Relaxed structures from a DFT study of interstitial O in Si3N4 (P63/m)

They can include metastable forms and reference structures, such as a clean host or a free molecule. Learned potentials proposed many of the starting structures, and made any amorphous part.

A periodic cell (N96OSi72), relaxed in HSE06:
169
Lattice="0 -13.173 0 11.4082 -6.5865 0 -3.8027 6.5865 11.6245" pbc="T T T"
N 8.618 -15.368 0.721
Si 5.391 -14.691 0.728
Si 10.016 -14.338 0.725
N 5.205 -12.963 0.727
N 1.365 -11.198 0.723
N 8.987 -11.212 0.725
Si -0.224 -10.5 0.722
Si 7.401 -10.523 0.727
N -0.005 -8.784 0.725
N 4.837 -8.807 0.74
N 7.624 -8.802 0.733
Si 1.59 -8.109 0.723
Si 9.209 -8.107 0.728
N 1.415 -6.382 0.725
N 8.984 -6.387 0.723
Si 3.585 -3.879 0.742
N 1.015 -2.175 0.726
N 3.788 -2.167 0.729
Si 2.408 -1.139 0.723
Si 6.234 -7.811 0.799
N 5.214 -4.465 0.784
N 10.387 -17.593 2.176
Si 7.813 -15.845 2.181
N 6.237 -15.122 2.184
N 2.377 -13.373 2.179
N 9.991 -13.384 2.177
Si 5.177 -12.02 2.18
Si 9.817 -11.659 2.18
Si 2.2 -11.65 2.176
N 3.794 -10.983 2.185
N 6.587 -11.005 2.18
Si 4.004 -9.272 2.188
N 2.425 -8.558 2.178
N 10.037 -8.553 2.182
N 6.182 -6.784 2.184
Si 1.381 -5.433 2.177
Si 8.981 -5.434 2.182
Si 6.016 -5.039 2.188
N -0.002 -4.394 2.179
N 2.776 -4.403 2.185
N 7.612 -4.389 2.198
Si 0.212 -2.678 2.179
N 8.623 -15.349 3.635
Si 5.394 -14.689 3.633
Si 10.024 -14.329 3.633
N 5.204 -12.965 3.635
N 1.368 -11.197 3.628
N 8.977 -11.201 3.63
Si -0.217 -10.498 3.629
Si 7.39 -10.499 3.633
N -0.004 -8.782 3.63
N 4.818 -8.762 3.635
N 7.597 -8.779 3.629
Si 1.588 -8.107 3.631
Si 9.193 -8.107 3.634
Si 6.216 -7.735 3.646
N 1.407 -6.381 3.631
N 9.01 -6.384 3.634
N 5.175 -4.614 3.646
Si 3.59 -3.909 3.637
N 1.018 -2.177 3.631
N 3.801 -2.193 3.632
Si 2.419 -1.154 3.626
Si 5.177 -12.017 5.085
Si 2.206 -11.648 5.077
N 3.798 -10.976 5.083
N 6.582 -10.997 5.085
Si 4.01 -9.26 5.089
N 2.426 -8.554 5.084
N -1.413 -6.79 5.084
N 6.193 -6.789 5.095
Si 1.377 -5.431 5.083
Si 8.983 -5.432 5.087
Si -1.595 -5.065 5.084
Si 6.011 -5.063 5.095
N -0.004 -4.39 5.081
N 2.78 -4.409 5.089
N 7.603 -4.391 5.092
Si 0.207 -2.675 5.081
Si 7.815 -2.675 5.086
N -1.379 -1.972 5.085
N 6.228 -1.97 5.086
N 2.388 -0.202 5.077
N -1.024 2.176 5.082
N 8.624 -15.35 6.537
N 5.206 -12.969 6.537
N 1.372 -11.2 6.526
N 8.975 -11.199 6.534
Si -0.214 -10.496 6.533
Si 7.389 -10.499 6.538
N -0.002 -8.779 6.537
N 4.82 -8.762 6.539
N 7.602 -8.783 6.539
Si 1.59 -8.102 6.537
Si 9.194 -8.108 6.539
Si -1.384 -7.739 6.537
Si 6.222 -7.743 6.544
N 1.401 -6.378 6.535
N 9.013 -6.383 6.54
N 5.175 -4.613 6.547
Si 3.588 -3.911 6.541
N 1.014 -2.175 6.535
N 3.795 -2.192 6.542
Si 5.391 -1.52 6.537
Si 2.413 -1.148 6.525
Si 5.178 -12.02 7.989
N 3.809 -10.975 7.975
N 6.585 -11.007 7.991
Si 4.01 -9.258 7.992
N 2.434 -8.535 7.986
N -1.426 -6.786 7.987
N 6.189 -6.798 7.998
Si 1.374 -5.434 7.99
Si -1.603 -5.064 7.988
Si 6.015 -5.072 7.995
N -0.009 -4.396 7.983
N 2.784 -4.418 7.993
N 7.604 -4.394 7.993
Si 0.201 -2.685 7.982
Si 7.818 -2.678 7.989
N -1.378 -1.972 7.992
N 6.235 -1.966 7.988
N 2.379 -0.197 7.987
Si -2.421 1.153 7.993
Si 2.213 1.548 7.983
N -1.026 2.183 7.985
Si 7.382 -10.5 9.446
N -0.015 -8.753 9.44
N 7.6 -8.784 9.446
Si 1.588 -8.105 9.442
Si -1.395 -7.725 9.443
N 1.402 -6.377 9.443
N -2.438 -4.611 9.443
N 5.184 -4.625 9.45
Si 3.598 -3.936 9.446
N 1.034 -2.221 9.43
N 3.821 -2.215 9.438
Si -2.213 -1.523 9.447
Si 5.406 -1.52 9.442
Si 2.431 -1.224 9.372
N -2.388 0.204 9.446
N 5.181 0.2 9.447
N 1.412 2.122 9.388
Si -0.217 2.708 9.428
N -2.788 4.411 9.443
N 4.815 -8.781 9.452
Si 6.214 -7.751 9.45
Si 5.142 -12.01 10.897
N 3.734 -11.01 10.898
N 6.56 -11 10.896
Si 3.987 -9.292 10.899
N 2.424 -8.538 10.898
N -1.431 -6.779 10.895
N 6.191 -6.8 10.899
Si 1.374 -5.433 10.897
Si -1.598 -5.055 10.895
Si 6.026 -5.076 10.899
N -0.004 -4.389 10.896
N 2.788 -4.422 10.898
N 7.616 -4.397 10.898
Si 0.212 -2.673 10.897
Si 7.821 -2.681 10.897
N -1.38 -1.987 10.897
N 6.235 -1.971 10.897
N 2.362 -0.303 10.898
O 0.951 0.152 10.898
Si -2.4 1.156 10.897
Si 2.063 1.545 10.898
N -1.003 2.194 10.897

A periodic cell (N96OSi72, charge -1, net moment 1 μB), relaxed in HSE06:
169
Lattice="0 -13.173 0 11.4082 -6.5865 0 -3.8027 6.5865 11.6245" pbc="T T T"
N 8.612 -15.359 0.73
Si 5.421 -14.679 0.726
Si 10.082 -14.43 0.732
Si 1.381 -13.681 0.724
N 5.251 -12.956 0.724
O 0.042 -12.794 0.727
N 8.989 -11.232 0.727
N 1.612 -10.956 0.725
Si -0.143 -10.903 0.727
Si 7.422 -10.504 0.724
N -0.007 -8.931 0.729
N 7.616 -8.793 0.721
N 4.838 -8.739 0.724
Si 1.548 -8.219 0.726
Si 9.199 -8.086 0.723
Si 6.253 -7.737 0.721
N 1.39 -6.446 0.726
N 8.867 -6.379 0.726
N 5.171 -4.712 0.724
Si 3.605 -3.964 0.725
N 3.872 -2.262 0.728
N 0.929 -2.177 0.723
N 10.352 -17.587 2.222
Si 7.825 -15.853 2.183
N 6.248 -15.128 2.185
N 10.013 -13.42 2.174
N 2.279 -13.282 2.174
Si 5.222 -12.016 2.176
Si 9.818 -11.702 2.174
Si 2.285 -11.548 2.207
N 6.623 -11.005 2.178
N 3.883 -10.947 2.216
Si 4.039 -9.228 2.184
N 10.003 -8.577 2.187
N 2.449 -8.548 2.196
N 6.209 -6.808 2.193
Si 1.377 -5.476 2.165
Si 8.961 -5.441 2.188
Si 6.013 -5.088 2.181
N -0.003 -4.429 2.173
N 2.779 -4.443 2.17
N 7.588 -4.389 2.199
Si 0.172 -2.716 2.173
N 3.788 -2.182 3.532
Si 2.387 -1.131 3.549
N 8.624 -15.348 3.644
Si 5.392 -14.69 3.618
Si 10.031 -14.333 3.643
N 5.214 -12.967 3.629
N 8.989 -11.229 3.631
N 1.4 -11.116 3.644
Si -0.219 -10.483 3.629
Si 7.411 -10.509 3.634
N 7.606 -8.795 3.649
Si 1.599 -8.116 3.638
Si 9.188 -8.111 3.636
Si 6.237 -7.745 3.645
N 1.414 -6.39 3.639
N 8.987 -6.392 3.646
N 5.169 -4.617 3.631
Si 3.582 -3.911 3.61
N 1.008 -2.191 3.606
N 0.003 -8.773 3.662
N 4.828 -8.746 3.651
N 2.383 -0.205 5.042
Si 5.184 -12.016 5.082
Si 2.207 -11.644 5.078
N 3.805 -10.976 5.095
N 6.593 -11.005 5.084
Si 4.015 -9.259 5.093
N 2.433 -8.551 5.101
N -1.406 -6.797 5.104
N 6.201 -6.788 5.094
Si 1.383 -5.432 5.079
Si 8.986 -5.43 5.088
Si -1.585 -5.074 5.088
Si 6.012 -5.063 5.085
N 0.003 -4.391 5.08
N 2.783 -4.401 5.075
N 7.604 -4.388 5.093
Si 0.213 -2.674 5.07
Si 7.814 -2.672 5.088
N -1.373 -1.971 5.084
N 6.22 -1.975 5.076
N -1.016 2.176 5.093
N 8.618 -15.342 6.546
N 5.212 -12.968 6.533
N 1.372 -11.205 6.538
N 8.984 -11.206 6.536
Si -0.212 -10.497 6.545
Si 7.398 -10.501 6.539
N 4.821 -8.759 6.547
N 7.608 -8.783 6.535
Si 1.591 -8.104 6.546
Si 9.2 -8.104 6.536
Si 6.228 -7.742 6.544
N 1.413 -6.378 6.538
N 9.018 -6.377 6.543
N 5.176 -4.615 6.54
Si 3.592 -3.909 6.529
N 1.023 -2.174 6.52
N 3.801 -2.192 6.503
Si 5.393 -1.519 6.53
Si 2.42 -1.146 6.502
N -0.002 -8.779 6.575
Si -1.385 -7.736 6.567
Si 5.183 -12.019 7.989
N 3.801 -10.976 7.988
N 6.591 -11.004 7.988
Si 4.01 -9.261 7.998
N 2.417 -8.561 8.002
N -1.418 -6.792 8.028
N 6.198 -6.793 7.994
Si 1.382 -5.429 7.989
Si -1.592 -5.058 7.996
Si 6.018 -5.071 7.992
N 0.005 -4.389 7.976
N 2.79 -4.414 7.985
N 7.607 -4.39 7.993
Si 0.216 -2.671 7.977
Si 7.816 -2.673 7.999
N -1.364 -1.962 7.98
N 6.227 -1.974 7.983
N 2.399 -0.204 7.964
Si -2.42 1.156 7.998
Si 2.209 1.521 7.988
N -1.022 2.189 8.002
Si 7.387 -10.483 9.45
N 4.822 -8.763 9.442
N 7.609 -8.774 9.425
Si 6.229 -7.747 9.45
N 1.413 -6.379 9.443
N 5.185 -4.64 9.448
N -2.401 -4.529 9.43
Si 3.607 -3.921 9.438
N 1.028 -2.16 9.421
N 3.803 -2.208 9.412
Si -2.203 -1.529 9.44
Si 5.385 -1.525 9.434
Si 2.434 -1.157 9.417
N -2.39 0.198 9.438
N 5.183 0.193 9.43
N 1.366 1.967 9.442
N -0.015 -8.768 9.546
Si 1.589 -8.103 9.459
Si -1.416 -7.717 9.522
Si -0.221 2.675 9.465
N -2.797 4.398 9.463
Si 5.158 -12.028 10.888
N 3.785 -10.976 10.88
N 6.549 -11.002 10.856
Si 4.022 -9.268 10.901
N 2.445 -8.542 10.893
N 6.21 -6.832 10.915
N -1.525 -6.695 10.898
Si 1.42 -5.429 10.897
Si 6.015 -5.115 10.905
Si -1.518 -4.961 10.867
N 0.08 -4.36 10.857
N 2.82 -4.418 10.894
N 7.602 -4.428 10.901
Si 7.777 -2.715 10.897
Si 0.237 -2.641 10.888
N -1.352 -1.961 10.882
N 6.2 -1.99 10.883
N 2.407 -0.222 10.872
Si -2.426 1.111 10.912
Si 2.21 1.498 10.891
N -1.024 2.145 10.905

A periodic cell (N96OSi72, charge -2), relaxed in HSE06:
169
Lattice="0 -13.173 0 11.4082 -6.5865 0 -3.8027 6.5865 11.6245" pbc="T T T"
N 8.616 -15.314 0.733
Si 5.43 -14.659 0.718
Si 2.414 -14.285 0.735
Si 10.024 -14.328 0.72
N 5.24 -12.936 0.728
N 1.398 -11.192 0.748
N 9.028 -11.213 0.709
Si -0.204 -10.513 0.72
Si 7.445 -10.518 0.718
N -0.009 -8.794 0.744
N 4.83 -8.795 0.74
N 7.643 -8.802 0.724
Si 1.585 -8.135 0.736
Si 9.239 -8.11 0.71
Si 6.251 -7.789 0.727
N 9.035 -6.397 0.72
N 5.045 -4.66 0.738
N 1.028 -2.147 0.741
N 1.417 -6.413 0.768
Si 3.551 -3.788 0.759
N 3.824 -2.103 0.77
Si 5.996 -5.071 2.112
N 10.389 -17.592 2.18
Si 7.822 -15.853 2.161
N 6.236 -15.139 2.181
N 2.388 -13.358 2.202
N 10.014 -13.373 2.182
Si 5.204 -12.008 2.183
Si 9.831 -11.652 2.173
Si 2.221 -11.637 2.201
N 3.818 -10.981 2.204
N 6.616 -11 2.175
Si 4.019 -9.268 2.188
N 2.428 -8.588 2.194
N 10.047 -8.558 2.185
N 6.205 -6.805 2.161
Si 1.373 -5.427 2.171
Si 8.973 -5.437 2.153
N 0.002 -4.381 2.199
N 7.59 -4.394 2.18
N 2.726 -4.336 2.195
Si 0.227 -2.668 2.181
N 8.627 -15.348 3.626
Si 5.4 -14.69 3.629
Si 10.029 -14.326 3.624
N 5.223 -12.962 3.635
N 8.987 -11.2 3.629
Si -0.214 -10.497 3.628
Si 7.406 -10.493 3.632
N 0.003 -8.779 3.636
N 4.828 -8.76 3.638
N 7.611 -8.778 3.631
Si 1.596 -8.106 3.635
Si 9.204 -8.1 3.624
Si 6.23 -7.734 3.623
N 1.426 -6.377 3.635
N 9.013 -6.377 3.626
N 5.17 -4.625 3.605
Si 3.589 -3.905 3.63
N 1.022 -2.158 3.643
N 3.807 -2.186 3.649
Si 2.427 -1.144 3.645
N 1.377 -11.193 3.654
Si 5.184 -12.016 5.092
Si 2.207 -11.643 5.116
N 3.803 -10.974 5.092
N 6.589 -10.995 5.083
Si 4.019 -9.259 5.092
N 2.433 -8.554 5.09
N -1.403 -6.785 5.078
N 6.197 -6.788 5.077
Si 1.39 -5.428 5.085
Si 8.987 -5.43 5.078
Si -1.585 -5.06 5.08
Si 6.013 -5.061 5.06
N 0.008 -4.386 5.087
N 2.79 -4.404 5.091
N 7.607 -4.387 5.076
Si 0.216 -2.667 5.087
Si 7.82 -2.672 5.077
N -1.371 -1.966 5.081
N 6.234 -1.967 5.084
N 2.399 -0.196 5.101
N -1.018 2.179 5.082
N 8.626 -15.334 6.524
N 5.213 -12.963 6.542
N 8.983 -11.192 6.528
Si -0.217 -10.493 6.541
Si 7.391 -10.496 6.542
N 0.004 -8.775 6.526
N 4.826 -8.763 6.541
N 7.607 -8.779 6.527
Si 1.597 -8.105 6.545
Si 9.2 -8.104 6.535
Si -1.377 -7.734 6.531
Si 6.226 -7.738 6.535
N 1.423 -6.377 6.54
N 9.027 -6.377 6.533
N 5.186 -4.615 6.524
Si 3.607 -3.906 6.538
N 1.026 -2.17 6.539
N 3.809 -2.19 6.542
Si 5.403 -1.514 6.543
N 1.365 -11.211 6.571
Si 2.429 -1.146 6.554
Si 5.171 -12.024 8.016
N 3.787 -10.981 7.987
N 6.586 -11.005 7.99
Si 4.02 -9.266 8.008
N 2.434 -8.553 7.992
N -1.415 -6.772 7.973
N 6.211 -6.787 7.978
Si 1.403 -5.421 7.991
Si -1.581 -5.051 7.98
Si 6.028 -5.065 7.984
N 0.016 -4.394 7.972
N 2.815 -4.413 7.994
N 7.607 -4.381 7.968
Si 0.215 -2.681 7.987
Si 7.832 -2.669 7.987
N -1.375 -2.001 7.977
N 6.244 -1.972 7.983
N 2.404 -0.217 8.015
Si -2.431 1.159 7.997
N -1.077 2.25 7.977
Si 2.193 1.516 8.062
N 7.596 -8.794 9.422
N 0.021 -8.69 9.403
N 4.813 -8.727 9.435
Si -1.389 -7.7 9.44
Si 6.222 -7.741 9.442
N 1.438 -6.35 9.444
N -2.405 -4.606 9.43
N 1.028 -2.208 9.434
N 3.841 -2.215 9.448
Si -2.218 -1.548 9.434
Si 2.448 -1.203 9.448
N -2.387 0.173 9.402
N 5.233 0.189 9.449
N 1.243 1.927 9.435
Si -0.252 2.798 9.413
N -2.775 4.439 9.429
Si 7.401 -10.513 9.451
Si 1.627 -8.073 9.454
N 5.226 -4.627 9.451
Si 3.644 -3.931 9.451
Si 5.437 -1.524 9.458
Si 5.142 -11.975 10.897
N 6.662 -11.058 10.898
N 3.876 -10.951 10.895
Si 4.012 -9.328 10.896
N 2.447 -8.512 10.898
N -1.414 -6.761 10.899
N 6.212 -6.805 10.894
Si 1.404 -5.408 10.899
Si 6.143 -5.071 10.892
Si -1.581 -5.034 10.901
N 7.74 -4.467 10.896
N 0.019 -4.382 10.9
N 2.82 -4.414 10.897
Si 0.201 -2.657 10.899
N -1.442 -2.087 10.898
N 6.281 -2.015 10.897
N 2.358 -0.288 10.9
O -0.275 0.247 10.897
Si -1.988 1.001 10.897
Si 1.174 0.969 10.899
N -1.099 2.514 10.898
Si -3.516 3.821 10.897
